Relaxed point defects in Ti5TaC5 (C2/m)

Each is one defect in a periodic cell, named by the atoms that it adds and removes. Nearby atoms may have rearranged, and its site needn't be the most stable one. Unless it was free, the lattice is the bulk crystal's, which may come from another functional.

One interstitial Ni atom (C30NiTa6Ti30), relaxed in r2SCAN with the lattice free:
67
Lattice="-2.9289 -6.5392 -5.8664 2.9289 -6.5392 5.8664 -9.7825 0 -0.0046" pbc="T T T"
Ti -9.901 -6.531 -4.879
C -4.918 -6.514 -4.914
C -11.722 -6.517 -3.923
Ti -1.923 -8.715 -3.796
Ti -6.832 -6.534 -3.839
Ti -1.94 -4.357 -3.836
Ta -8.804 -4.36 -2.951
Ta -8.81 -8.715 -2.937
C -3.925 -8.715 -2.912
C -8.809 -6.535 -2.943
Ta -3.92 -6.53 -2.934
C -3.915 -4.356 -2.942
Ti -5.892 -8.715 -2.04
Ti -10.784 -6.533 -2.048
Ti -5.892 -4.356 -2.045
C -1.002 -4.373 -1.962
C -5.884 -10.891 -1.949
C -0.99 -8.715 -1.923
C -5.884 -6.539 -1.949
Ti -7.698 -10.896 -1.008
C -2.942 -10.896 -0.955
C -7.834 -8.715 -0.958
Ti -2.821 -8.715 -0.99
Ti -7.698 -6.533 -1.008
C -2.942 -6.534 -0.955
C -7.806 -4.377 -0.971
Ti -2.824 -4.36 -1.005
Ti -7.668 -2.176 -1.013
C -2.968 -2.176 -0.961
Ti -0.007 -12.974 -0.007
Ti -4.898 -10.895 -0.009
Ti -0.007 -8.715 -0.007
Ti -4.898 -6.535 -0.009
Ti -0.007 -4.456 -0.007
Ti -4.898 -2.176 -0.009
Ni -0.007 -2.176 -0.007
C -6.853 -10.896 0.937
C -1.962 -8.715 0.94
C -6.853 -6.534 0.937
C -6.827 -2.176 0.943
Ti -2.097 -10.896 0.99
Ti -6.975 -8.715 0.972
Ti -2.097 -6.533 0.99
Ti -6.972 -4.36 0.987
C -1.99 -4.377 0.952
Ti -2.128 -2.176 0.995
C -3.912 -10.891 1.931
C -8.806 -8.715 1.905
C -3.912 -6.539 1.931
C -8.793 -4.373 1.943
C -3.925 -2.176 1.944
Ti -3.904 -8.715 2.022
Ti 0.988 -6.533 2.03
Ti -3.903 -4.356 2.027
C -5.871 -8.715 2.893
Ta -0.985 -8.715 2.919
Ta -5.875 -6.53 2.916
C -0.987 -6.535 2.925
C -5.88 -4.356 2.924
Ta -0.991 -4.36 2.933
Ti -7.873 -8.715 3.778
Ti -2.963 -6.534 3.821
Ti -7.855 -4.357 3.818
C -2.942 -8.715 3.904
C 1.927 -6.517 3.905
C -4.877 -6.514 4.896
Ti 0.105 -6.531 4.861
